Relaxed structures: In0.3125Al0.375Ga0.3125As/In0.125Ga0.875As0.25P0.75 on In0.125Al0.875As(001)

Each layer is strained to the substrate's lattice, and an alloy is one quasirandom cell.

Bulk In0.3125Al0.375Ga0.3125As, strained in its (001) plane (6 Al, 16 As, 5 Ga and 5 In atoms), relaxed in r2SCAN+rVV10:
32
Lattice="8.0865 0 0 0 8.0865 0 0 0 11.729" pbc="T T T"
Al 0.027 0.001 0.733
Ga 4.011 0 0.737
Ga 0.028 4.042 0.732
Ga 4.011 4.042 0.735
As 6.076 4.129 2.09
As 6.067 7.997 2.068
As 2.013 0.013 2.175
As 2.005 4.033 2.196
Al 2.003 2.008 3.588
In 6.09 2.008 3.593
Al 2.004 6.081 3.587
Ga 6.081 6.079 3.579
As 4.044 6.066 4.949
As 3.937 2.024 5.018
As 0.001 6.162 5.04
As 0.115 1.923 5.111
In 0.036 4.05 6.593
In 4.01 4.053 6.597
Al 0.031 8.083 6.599
In 4.012 8.079 6.602
As 6.16 0.096 8.065
As 6.065 3.949 8.155
As 1.922 8.072 8.175
As 2.024 4.052 8.268
Al 2.007 2.003 9.606
Ga 6.079 2.003 9.609
Al 2.008 6.08 9.604
In 6.08 6.087 9.608
As 0.002 2.018 11.044
As 4.04 2.006 11.025
As 0.109 6.069 11.103
As 3.939 6.076 11.081

Bulk In0.125Ga0.875As0.25P0.75, strained in its (001) plane (4 As, 14 Ga, 2 In and 12 P atoms), relaxed in r2SCAN+rVV10:
32
Lattice="8.0865 0 0 0 8.0865 0 0 0 10.7622" pbc="T T T"
Ga 4.057 8.066 0.57
Ga 8.067 8.07 0.568
Ga 4.052 4.072 0.651
In 8.071 4.057 0.662
As 2.022 7.986 1.926
P 2.123 4.149 2
As 6.056 8.081 2.01
P 5.958 4.049 2.087
In 2.079 2.053 3.372
Ga 6 2.054 3.397
Ga 2.044 6.03 3.407
Ga 6.043 6.033 3.424
P 0.009 6.041 4.72
P 4.035 6.058 4.75
P 4.126 2.031 4.832
As 8.002 2.04 4.797
Ga 4.017 8.069 6.049
Ga 4.058 4.062 6.108
Ga 8.078 4.1 6.131
Ga 0.032 8.025 6.075
P 2.029 4.05 7.413
P 6.063 4.063 7.434
P 2.043 8.079 7.387
As 6.048 8.066 7.408
Ga 2.035 2.015 8.712
Ga 6.051 2.055 8.745
Ga 2.046 6.071 8.715
Ga 6.046 6.03 8.752
P 0.005 1.95 9.998
P 4.053 6.047 10.05
P 8.083 6.135 9.973
P 4.038 2.043 10.075

A superlattice of the two layers (9 Al, 31 As, 29 Ga, 10 In and 17 P atoms), relaxed in r2SCAN:
96
Lattice="8.0865 0 0 0 8.0865 0 0 0 33.7397" pbc="T T T"
Ga -0.001 4.136 0.747
Ga 4.055 8.045 0.739
Al 8.085 7.996 0.706
Ga 4.051 4.092 0.765
As 6.084 4.168 2.148
As 6.082 7.957 2.1
As 2.013 8.065 2.124
As 2.007 4.068 2.175
Al 2 2.002 3.529
In 6.102 2.001 3.583
Al 2.011 6.088 3.593
Ga 6.078 6.084 3.643
As 3.928 2.02 4.984
As 4.031 6.072 4.98
As 0.135 1.92 5.09
As 0.017 6.167 5.058
Al 0.039 0.007 6.596
In 4.004 0.011 6.608
In 0.044 4.043 6.584
In 4.003 4.038 6.596
As 6.165 0.102 8.057
As 6.071 3.948 8.146
As 1.916 8.078 8.179
As 2.019 4.05 8.27
Al 2 2.003 9.604
Ga 6.088 2.005 9.605
Al 2.001 6.082 9.604
In 6.091 6.089 9.604
As 4.038 2.004 10.997
As 0.008 2.013 11.053
As 0.115 6.076 11.126
As 3.939 6.08 11.065
Ga 4.007 0.008 12.444
Ga 4.008 4.034 12.428
Al 0.036 0.011 12.494
Ga 0.036 4.034 12.472
As 6.053 4.112 13.789
As 6.043 8.017 13.786
As 2.046 0.031 13.928
As 2.035 4.016 13.926
Ga 6.038 6.07 15.246
In 6.033 2.017 15.331
Al 2.042 6.07 15.299
Al 2.053 2.019 15.372
As 8.059 6.133 16.628
As 4.067 6.044 16.717
As 0.085 1.942 16.795
As 3.96 2.045 16.902
In 8.061 4.091 18.244
Ga 4.048 8.028 18.172
Ga 8.07 8.03 18.173
Ga 4.055 4.107 18.255
As 2.02 7.945 19.54
P 2.115 4.179 19.597
As 6.053 8.067 19.608
P 5.961 4.06 19.689
In 2.074 2.052 20.941
Ga 5.998 2.052 20.993
Ga 2.04 6.02 21.045
Ga 6.041 6.032 21.039
P 0.002 6.038 22.343
P 4.117 2.029 22.421
As 8.006 2.039 22.391
P 4.038 6.054 22.37
Ga 4.056 4.053 23.715
Ga 8.075 4.094 23.742
Ga 0.03 8.028 23.684
Ga 4.015 8.073 23.657
P 2.027 4.048 25.024
P 6.06 4.058 25.044
P 2.04 8.08 24.998
As 6.047 8.069 25.019
Ga 2.034 2.015 26.324
Ga 2.042 6.071 26.33
Ga 6.051 2.057 26.357
Ga 6.044 6.028 26.364
P 0.004 1.953 27.611
P 8.081 6.132 27.594
P 4.037 2.045 27.683
P 4.05 6.046 27.666
Ga 4.057 8.073 28.94
Ga 8.063 8.076 28.944
Ga 4.047 4.066 29.031
In 8.075 4.053 29.051
As 2.025 8.001 30.298
As 6.049 0.003 30.387
P 2.129 4.132 30.397
P 5.952 4.044 30.464
In 2.083 2.04 31.794
Ga 5.992 2.059 31.789
Ga 2.052 6.04 31.766
Ga 6.034 6.032 31.788
P 0.014 6.049 33.058
P 4.031 6.068 33.124
As 7.984 2.038 33.206
P 4.14 2.027 33.263
